Relaxed structures from a DFT study of V on Ti's site at the stacking fault on (001) in TiSi2 (Fddd)

They can include metastable forms and reference structures, such as a clean host or a free molecule. Learned potentials proposed many of the starting structures, and made any amorphous part.

A guest at one site (Si72Ti35V), relaxed in r2SCAN:
108
Lattice="7.1151 4.1322 0 -7.1573 4.1322 0 -1.1788 -2.0661 25.6527" pbc="T T T"
Si 1.16 0.674 1.022
Ti -1.199 2.067 1.025
Ti 3.559 2.067 1.024
Si -3.56 3.457 1.022
Si 1.198 3.457 1.022
Si 5.955 3.457 1.021
Si -1.24 4.806 1.022
Si 3.517 4.806 1.021
Ti 1.159 6.199 1.024
Si 0.017 1.39 3.157
Si -2.417 2.739 3.158
Si 2.34 2.739 3.157
Ti -4.781 4.129 3.154
Ti -0.023 4.129 3.154
Ti 4.734 4.129 3.153
Si -2.383 5.522 3.157
Si 2.375 5.522 3.157
Si -0.06 6.871 3.157
Ti 0.001 -0.001 5.29
Si -2.36 1.386 5.287
Si 2.397 1.386 5.288
Si -4.798 2.739 5.287
Si -0.04 2.739 5.288
Si 4.716 2.739 5.287
Ti -2.399 4.131 5.29
Ti 2.359 4.131 5.29
Si -0.002 5.518 5.287
Si -1.232 0.672 7.426
Ti -3.582 2.059 7.408
Ti 1.177 2.061 7.412
Si -5.926 3.455 7.424
Si -1.168 3.455 7.427
Si 3.59 3.453 7.426
Si -3.632 4.802 7.427
Si 1.126 4.802 7.424
Ti -1.222 6.196 7.407
Si 1.15 0.682 9.569
Ti -1.189 2.063 9.583
Ti 3.554 2.063 9.583
Si -3.543 3.433 9.56
Si 1.212 3.439 9.568
Si 5.964 3.438 9.566
Si -1.252 4.822 9.56
Si 3.514 4.816 9.567
Ti 1.161 6.195 9.574
Si 0.037 1.332 11.749
Si -2.409 2.792 11.71
Si 2.325 2.796 11.747
Ti -4.773 4.117 11.688
Ti -0.023 4.137 11.687
Ti 4.739 4.127 11.697
Si -2.386 5.468 11.712
Si 2.372 5.451 11.713
Si -0.052 6.942 11.711
Si -1.201 0.747 13.861
Ti -3.581 2.072 13.884
V 1.177 2.072 13.888
Si -5.947 3.44 13.862
Si -1.169 3.39 13.856
Si 3.553 3.39 13.863
Si 1.142 4.83 13.859
Si -3.635 4.879 13.853
Ti -1.223 6.203 13.884
Ti -0.008 -0.003 15.996
Si -2.344 1.387 16.01
Si 2.395 1.389 15.974
Si -4.81 2.765 16.007
Si -0.042 2.753 15.976
Si 4.696 2.756 16.011
Ti -2.404 4.135 15.984
Ti 2.358 4.14 15.995
Si 0.006 5.51 16.006
Si -4.726 1.4 18.147
Si 0.031 1.394 18.139
Si -7.189 2.74 18.147
Si -2.432 2.746 18.139
Si 2.326 2.745 18.139
Si -2.367 5.526 18.138
Ti -2.377 0.005 18.162
Ti -4.78 4.142 18.152
Ti -0.016 4.133 18.152
Si -1.159 -0.673 20.28
Si -3.597 0.68 20.28
Si 1.16 0.678 20.278
Ti -5.959 2.067 20.278
Ti -1.201 2.067 20.273
Ti 3.556 2.067 20.273
Si -3.561 3.46 20.275
Si 1.199 3.461 20.278
Si -1.238 4.811 20.275
Si -1.217 0.677 22.408
Ti -3.577 2.07 22.411
Ti 1.181 2.069 22.411
Si -5.94 3.46 22.408
Si -1.182 3.459 22.407
Si 3.575 3.459 22.408
Si -3.617 4.809 22.407
Si 1.141 4.807 22.408
Ti -1.219 6.2 22.41
Ti -0.001 0 24.54
Si -2.36 1.392 24.543
Si 2.398 1.392 24.543
Si -4.797 2.741 24.543
Si -0.04 2.741 24.543
Si 4.718 2.741 24.543
Ti -2.401 4.131 24.54
Ti 2.356 4.131 24.54
Si -0.002 5.525 24.543

A guest at one site (Si72Ti35V), relaxed in r2SCAN:
108
Lattice="7.1151 4.1322 0 -7.1573 4.1322 0 -1.1788 -2.0661 25.6527" pbc="T T T"
Si 1.16 0.674 1.019
Ti -1.198 2.067 1.022
Ti 3.559 2.067 1.022
Si -3.559 3.457 1.02
Si 1.198 3.457 1.019
Si 5.955 3.457 1.019
Si -1.241 4.806 1.019
Si 3.518 4.807 1.019
Ti 1.159 6.199 1.022
Si 0.017 1.39 3.155
Si -2.418 2.739 3.155
Si 2.34 2.738 3.155
Ti -4.781 4.129 3.151
Ti -0.023 4.129 3.15
Ti 4.734 4.129 3.152
Si -2.383 5.522 3.155
Si 2.375 5.522 3.155
Si -0.059 6.871 3.155
Ti 0 -0.001 5.287
Si -2.361 1.386 5.286
Si 2.397 1.386 5.284
Si -4.798 2.739 5.286
Si -0.041 2.739 5.284
Si 4.716 2.739 5.285
Ti -2.399 4.131 5.287
Ti 2.358 4.131 5.287
Si -0.003 5.518 5.284
Si -1.232 0.67 7.425
Ti -3.581 2.061 7.408
Ti 1.177 2.061 7.405
Si -5.927 3.455 7.424
Si -1.169 3.455 7.423
Si 3.588 3.456 7.422
Si -3.632 4.801 7.423
Si 1.126 4.802 7.423
Ti -1.224 6.193 7.405
Si 1.152 0.687 9.564
Ti -1.196 2.063 9.578
Ti 3.56 2.063 9.571
Si -3.552 3.436 9.566
Si 1.208 3.434 9.561
Si 5.966 3.435 9.564
Si -1.247 4.82 9.562
Si 3.513 4.818 9.567
Ti 1.16 6.196 9.577
Si 0.019 1.327 11.72
Si -2.418 2.798 11.718
Si 2.346 2.802 11.708
Ti -4.783 4.129 11.698
Ti -0.02 4.128 11.688
Ti 4.744 4.127 11.699
Si -2.385 5.459 11.71
Si 2.379 5.463 11.72
Si -0.057 6.934 11.717
Si -1.203 0.733 13.896
Ti -3.581 2.071 13.899
Ti 1.18 2.078 13.888
Si -5.959 3.403 13.898
Si -1.189 3.385 13.859
Si 3.574 3.396 13.865
Si -3.622 4.873 13.863
Si 1.141 4.884 13.857
Ti -1.227 6.197 13.888
V -0.005 0.002 16.003
Si -2.336 1.371 16.015
Si 2.364 1.358 16.01
Si -0.053 2.745 16.007
Si -4.825 2.771 16.016
Si 4.745 2.784 16.011
Ti -2.405 4.135 16
Ti 2.354 4.134 16.001
Si 0.005 5.529 16.006
Si -4.732 1.397 18.147
Si 0.038 1.382 18.11
Si -2.424 2.742 18.147
Si 2.323 2.737 18.148
Si -7.193 2.756 18.111
Si -2.364 5.534 18.148
Ti -2.385 0.003 18.164
Ti -4.767 4.139 18.164
Ti -0.018 4.137 18.153
Si -1.159 -0.671 20.274
Si -3.601 0.682 20.285
Si 1.162 0.678 20.274
Ti -5.961 2.072 20.268
Ti -1.196 2.062 20.268
Ti 3.557 2.067 20.277
Si -3.554 3.457 20.285
Si 1.199 3.461 20.275
Si -1.238 4.81 20.274
Si -1.218 0.677 22.406
Ti -3.576 2.069 22.414
Ti 1.182 2.068 22.407
Si -5.937 3.459 22.406
Si -1.182 3.458 22.403
Si 3.577 3.459 22.408
Si -3.617 4.809 22.408
Si 1.142 4.81 22.403
Ti -1.218 6.202 22.407
Ti 0 -0.001 24.538
Si -2.358 1.392 24.542
Si 2.397 1.393 24.541
Si -4.798 2.742 24.542
Si -0.038 2.741 24.54
Si 4.719 2.741 24.541
Ti -2.4 4.131 24.537
Ti 2.357 4.132 24.538
Si -0.002 5.524 24.54

A guest at one site (Si72Ti35V), relaxed in r2SCAN:
108
Lattice="7.1151 4.1322 0 -7.1573 4.1322 0 -1.1788 -2.0661 25.6527" pbc="T T T"
Si 1.16 0.675 1.017
Ti -1.199 2.067 1.019
Ti 3.559 2.066 1.02
Si -3.559 3.458 1.018
Si 1.198 3.456 1.016
Si 5.955 3.456 1.018
Si -1.24 4.806 1.016
Si 3.517 4.805 1.018
Ti 1.159 6.198 1.019
Ti -4.781 4.129 3.149
Ti -0.023 4.129 3.149
Ti 4.734 4.129 3.149
Si 0.016 1.389 3.153
Si -2.418 2.738 3.153
Si 2.34 2.738 3.152
Si -2.383 5.521 3.152
Si 2.374 5.522 3.153
Si -0.059 6.871 3.153
Ti 0 -0.002 5.286
Si -2.361 1.386 5.282
Si 2.397 1.386 5.282
Si -4.798 2.739 5.282
Si -0.041 2.739 5.283
Si 4.716 2.739 5.282
Ti -2.399 4.131 5.285
Ti 2.358 4.131 5.284
Si -0.003 5.518 5.282
Si -1.232 0.67 7.421
Ti -3.581 2.061 7.404
Ti 1.176 2.061 7.403
Si -5.927 3.455 7.421
Si -1.169 3.455 7.421
Si 3.588 3.455 7.42
Si -3.632 4.801 7.42
Si 1.126 4.801 7.42
Ti -1.224 6.193 7.403
Si 1.153 0.686 9.563
Ti -1.197 2.063 9.572
Ti 3.56 2.064 9.572
Si -3.55 3.436 9.562
Si 1.209 3.435 9.56
Si 5.966 3.435 9.561
Si -1.248 4.819 9.561
Si 3.511 4.819 9.562
Ti 1.162 6.195 9.572
Si 0.019 1.328 11.716
Si -2.415 2.8 11.714
Si 2.341 2.8 11.714
Ti -4.777 4.128 11.694
Ti -0.018 4.131 11.689
Ti 4.737 4.125 11.69
Si -2.382 5.461 11.714
Si 2.378 5.461 11.717
Si -0.056 6.933 11.712
Si -1.222 0.744 13.86
Ti -3.584 2.079 13.898
Ti 1.18 2.064 13.898
Si -5.946 3.394 13.872
Si -1.182 3.394 13.862
Si 3.567 3.4 13.869
Si -3.616 4.875 13.87
Si 1.144 4.871 13.866
Ti -1.223 6.204 13.888
Ti -0.013 0.001 16.003
Si -2.359 1.381 16.012
Si 2.41 1.363 16.047
Si -4.815 2.78 16.048
Si -0.045 2.762 16.013
Si 4.7 2.756 16.012
Ti -2.394 4.138 16.003
Ti 2.354 4.135 16.015
Si 0.011 5.52 16.011
Si 0.048 1.388 18.143
Si -7.154 2.764 18.15
Si -2.447 2.753 18.143
Si -2.402 5.508 18.149
Ti -2.376 0.006 18.166
Si -4.726 1.415 18.154
Si 2.329 2.725 18.153
V -4.775 4.138 18.17
Ti -0.017 4.137 18.166
Si 1.167 0.669 20.249
Si -3.566 3.47 20.249
Si -1.152 -0.672 20.285
Si -3.597 0.685 20.283
Ti -5.964 2.062 20.28
Ti -1.201 2.067 20.266
Ti 3.562 2.072 20.28
Si 1.199 3.455 20.283
Si -1.246 4.811 20.285
Si -1.219 0.678 22.403
Ti -3.579 2.074 22.404
Ti 1.184 2.064 22.404
Si -5.938 3.458 22.402
Si -1.179 3.457 22.402
Si 3.577 3.464 22.414
Si -3.617 4.81 22.403
Si 1.14 4.804 22.414
Ti -1.218 6.201 22.412
Ti 0 -0.001 24.534
Si -2.362 1.392 24.537
Si 2.398 1.393 24.54
Si -4.798 2.739 24.54
Si -0.037 2.741 24.537
Si 4.718 2.741 24.542
Ti -2.402 4.131 24.534
Ti 2.356 4.131 24.542
Si -0.001 5.525 24.542

A guest at one site (Si72Ti35V), relaxed in r2SCAN:
108
Lattice="7.1151 4.1322 0 -7.1573 4.1322 0 -1.1788 -2.0661 25.6527" pbc="T T T"
Si 1.16 0.671 1.022
Ti -1.198 2.067 1.021
Ti 3.557 2.072 1.012
Si -3.559 3.46 1.023
Si 1.198 3.455 1.012
Si 5.957 3.455 1.012
Si -1.242 4.808 1.012
Si 3.517 4.808 1.012
Ti 1.162 6.194 1.012
Si 2.34 2.736 3.149
Ti -4.781 4.129 3.149
Ti -0.023 4.128 3.142
Ti 4.734 4.129 3.142
Si -2.385 5.521 3.146
Si 2.374 5.523 3.149
Si -0.058 6.87 3.146
Si 0.017 1.39 3.151
Si -2.417 2.738 3.151
Ti 0.001 -0.003 5.28
Si -2.361 1.385 5.278
Si 2.397 1.386 5.279
Si -4.798 2.738 5.279
Si -0.041 2.74 5.278
Si 4.717 2.739 5.277
Ti -2.4 4.131 5.28
Ti 2.358 4.13 5.281
Si -0.003 5.517 5.277
Si -1.231 0.669 7.416
Ti -3.581 2.061 7.399
Ti 1.177 2.061 7.399
Si -5.927 3.455 7.416
Si -1.17 3.455 7.416
Si 3.588 3.455 7.416
Si -3.632 4.801 7.417
Si 1.126 4.802 7.415
Ti -1.223 6.193 7.399
Si 1.153 0.687 9.557
Ti -1.197 2.063 9.568
Ti 3.56 2.063 9.567
Si -3.549 3.435 9.557
Si 1.208 3.435 9.556
Si 5.965 3.434 9.556
Si -1.247 4.819 9.557
Si 3.51 4.818 9.557
Ti 1.161 6.195 9.567
Si 0.018 1.328 11.712
Si -2.414 2.801 11.71
Si 2.343 2.799 11.709
Ti -4.777 4.128 11.686
Ti -0.019 4.128 11.686
Ti 4.738 4.128 11.686
Si -2.382 5.46 11.712
Si 2.375 5.461 11.712
Si -0.056 6.931 11.71
Si -1.217 0.738 13.862
Ti -3.581 2.071 13.89
Ti 1.176 2.071 13.888
Si -5.945 3.399 13.866
Si -1.185 3.398 13.864
Si 3.569 3.399 13.864
Si -3.62 4.87 13.862
Si 1.139 4.87 13.863
Ti -1.223 6.202 13.889
Ti -0.003 0.004 16.009
Si -2.352 1.379 16.015
Si 2.406 1.378 16.016
Si -4.808 2.766 16.02
Si -0.053 2.765 16.017
Si 4.706 2.764 16.015
Ti -2.404 4.135 16.001
Ti 2.354 4.135 16.009
Si 0.004 5.51 16.019
Si -2.434 2.745 18.148
Si -2.364 5.527 18.147
Ti -2.376 0.005 18.171
Si -4.727 1.399 18.16
Si 0.031 1.399 18.159
Si -7.187 2.741 18.159
Si 2.328 2.742 18.159
Ti -4.78 4.143 18.18
Ti -0.015 4.133 18.18
Si -1.153 -0.666 20.286
Si -3.602 0.675 20.285
Si 1.154 0.693 20.322
Ti -5.958 2.068 20.298
Ti -1.208 2.065 20.284
Ti 3.564 2.071 20.284
Si 1.205 3.448 20.322
Si -3.563 3.461 20.286
Si -1.235 4.812 20.287
Si -1.182 0.697 22.413
Ti -3.575 2.07 22.417
V 1.183 2.071 22.417
Si 3.542 3.441 22.412
Si -5.936 3.477 22.419
Si -1.165 3.454 22.407
Si -3.632 4.816 22.407
Si 1.139 4.792 22.419
Ti -1.218 6.202 22.416
Ti -0.007 -0.006 24.541
Si -2.352 1.393 24.546
Si 2.39 1.403 24.51
Si -4.796 2.745 24.545
Si -0.032 2.731 24.509
Si 4.71 2.74 24.546
Ti -2.401 4.131 24.528
Ti 2.363 4.136 24.541
Si -0.002 5.521 24.545

A guest at one site (Si72Ti35V), relaxed in r2SCAN:
108
Lattice="7.1151 4.1322 0 -7.1573 4.1322 0 -1.1788 -2.0661 25.6527" pbc="T T T"
Si 1.154 0.686 0.985
Ti -1.206 2.064 1.023
Ti 3.566 2.069 1.023
Si 1.203 3.445 0.985
Si -3.564 3.458 1.021
Si 5.96 3.462 1.022
Si -1.236 4.805 1.021
Si 3.512 4.8 1.021
Ti 1.16 6.199 1.01
Si 0.015 1.391 3.146
Si 2.342 2.737 3.145
Ti -4.784 4.133 3.138
Ti -0.02 4.124 3.138
Ti 4.734 4.129 3.147
Si 2.374 5.524 3.145
Si -0.059 6.868 3.145
Si -2.421 2.74 3.156
Si -2.38 5.52 3.156
Ti 0.001 -0.001 5.277
Si -2.36 1.385 5.278
Si 2.399 1.385 5.276
Si -4.797 2.741 5.274
Si -0.042 2.74 5.276
Si 4.716 2.739 5.278
Ti -2.399 4.131 5.284
Ti 2.358 4.13 5.276
Si -0.003 5.516 5.273
Si -1.231 0.669 7.415
Ti -3.581 2.062 7.396
Ti 1.177 2.061 7.397
Si -5.927 3.455 7.413
Si -1.168 3.454 7.415
Si 3.588 3.455 7.414
Si -3.632 4.802 7.415
Si 1.127 4.801 7.413
Ti -1.222 6.192 7.396
Si 1.153 0.687 9.555
Ti -1.197 2.063 9.566
Ti 3.561 2.063 9.566
Si -3.549 3.435 9.555
Si 1.208 3.434 9.554
Si 5.966 3.434 9.554
Si -1.248 4.819 9.554
Si 3.511 4.819 9.555
Ti 1.161 6.195 9.565
Si 0.018 1.328 11.709
Si -2.414 2.8 11.708
Si 2.344 2.8 11.707
Ti -4.776 4.128 11.684
Ti -0.019 4.128 11.683
Ti 4.738 4.128 11.684
Si -2.381 5.46 11.71
Si 2.376 5.461 11.71
Si -0.056 6.932 11.707
Si -1.219 0.738 13.861
Ti -3.581 2.071 13.887
Ti 1.177 2.07 13.886
Si -5.943 3.399 13.863
Si -1.186 3.399 13.862
Si 3.571 3.398 13.863
Si -3.617 4.871 13.86
Si 1.14 4.87 13.86
Ti -1.223 6.204 13.886
Ti -0.003 0.003 16.004
Si -2.353 1.379 16.016
Si 2.405 1.378 16.015
Si -4.808 2.765 16.017
Si -0.051 2.763 16.014
Si 4.707 2.765 16.016
Ti -2.403 4.135 16.005
Ti 2.354 4.136 16.005
Si 0.004 5.513 16.014
Ti -2.376 0.005 18.176
Si -4.728 1.397 18.158
Si 0.033 1.399 18.155
Si -7.189 2.742 18.155
Si -2.429 2.743 18.158
Si 2.326 2.742 18.153
Ti -4.777 4.138 18.176
Ti -0.019 4.138 18.168
Si -2.368 5.53 18.153
Si -1.159 -0.675 20.295
Si -3.599 0.683 20.296
Si 1.16 0.683 20.295
Ti -5.961 2.073 20.295
Ti -1.198 2.063 20.296
Ti 3.556 2.068 20.286
Si -3.557 3.458 20.296
Si 1.199 3.463 20.284
Si -1.24 4.809 20.284
Si -1.21 0.666 22.449
Ti -3.576 2.07 22.432
Ti 1.187 2.075 22.418
Si -5.947 3.471 22.449
Si -1.184 3.456 22.414
Si 3.583 3.461 22.413
Si -3.624 4.808 22.413
Si 1.142 4.813 22.414
Ti -1.225 6.197 22.419
V -0.002 -0.002 24.543
Si 2.364 1.373 24.546
Si -0.042 2.724 24.54
Si 4.75 2.76 24.546
Ti -2.402 4.131 24.543
Ti 2.356 4.131 24.543
Si 0 5.541 24.54
Si -2.344 1.385 24.552
Si -4.814 2.748 24.552
